Relaxed crystal structures

W12Ni23 (Pmm2), no spin, relaxed in r2SCAN:
{"group": "Pmm2", "cell": {"a": 7.902, "b": 7.158, "c": 7.64}, "sites": [["W", "1a", 0, 0, 0.0086], ["W", "1b", 0, 0.5, 0], ["W", "2e", 0.3329, 0, -0.0004], ["W", "2f", 0.3329, 0.5, -0.0002], ["W", "2h", 0.5, 0.2518, 0.5], ["W", "4i", 0.1652, 0.2433, 0.4973], ["Ni", "1b", 0, 0.5, 0.3308], ["Ni", "2e", 0.3337, 0, 0.3287], ["Ni", "2f", 0.3319, 0.5, 0.3309], ["Ni", "1a", 0, 0, 0.676], ["Ni", "1b", 0, 0.5, 0.6658], ["Ni", "2e", 0.335, 0, 0.6683], ["Ni", "2f", 0.3282, 0.5, 0.6665], ["Ni", "2h", 0.5, 0.2521, 0.8299], ["Ni", "4i", 0.1665, 0.2493, 0.8306], ["Ni", "2h", 0.5, 0.2511, 0.1695], ["Ni", "4i", 0.1648, 0.2476, 0.1712]]}

WNi2 (Immm), no spin, relaxed in r2SCAN:
{"group": "Immm", "cell": {"a": 2.634, "b": 3.605, "c": 7.652}, "sites": [["W", "2a", 0, 0, 0], ["Ni", "4i", 0, 0, 0.3308]]}

WNiPt (Pmmn), relaxed in r2SCAN:
{"group": "Pmmn", "origin": 1, "cell": {"a": 2.739, "b": 8.061, "c": 7.463}, "sites": [["W", "2a", 0, 0, 0.1069], ["Ni", "4e", 0, 0.3351, 0.1168], ["W", "2a", 0, 0, 0.6376], ["Pt", "4e", 0, 0.3318, 0.6371]]}

MoNiPt (Pmmn), relaxed in r2SCAN:
{"group": "Pmmn", "origin": 1, "cell": {"a": 2.705, "b": 3.82, "c": 7.962}, "sites": [["Ni", "2a", 0, 0, 0.0711], ["Mo", "2a", 0, 0, 0.7675], ["Pt", "2a", 0, 0, 0.4005]]}

WNiPt (C2/c), relaxed in r2SCAN:
{"group": "C2/c", "cell": {"a": 8.961, "b": 7.936, "c": 4.705, "beta": 99.26}, "sites": [["W", "8f", 0.1216, 0.7581, 0.1181], ["Ni", "8f", 0.1164, 0.079, 0.1232], ["Pt", "8f", 0.1337, 0.4103, 0.1207]]}

W4CoNi4Pt3 (Pmm2), relaxed in r2SCAN:
{"group": "Pmm2", "cell": {"a": 5.407, "b": 3.749, "c": 7.941}, "sites": [["Ni", "1a", 0, 0, 0.076], ["Ni", "1c", 0.5, 0, 0.0757], ["Ni", "2f", 0.2504, 0.5, 0.9286], ["W", "1a", 0, 0, 0.768], ["W", "1c", 0.5, 0, 0.7692], ["W", "2f", 0.2391, 0.5, 0.2401], ["Co", "1a", 0, 0, 0.3984], ["Pt", "1c", 0.5, 0, 0.4049], ["Pt", "2f", 0.2457, 0.5, 0.5933]]}
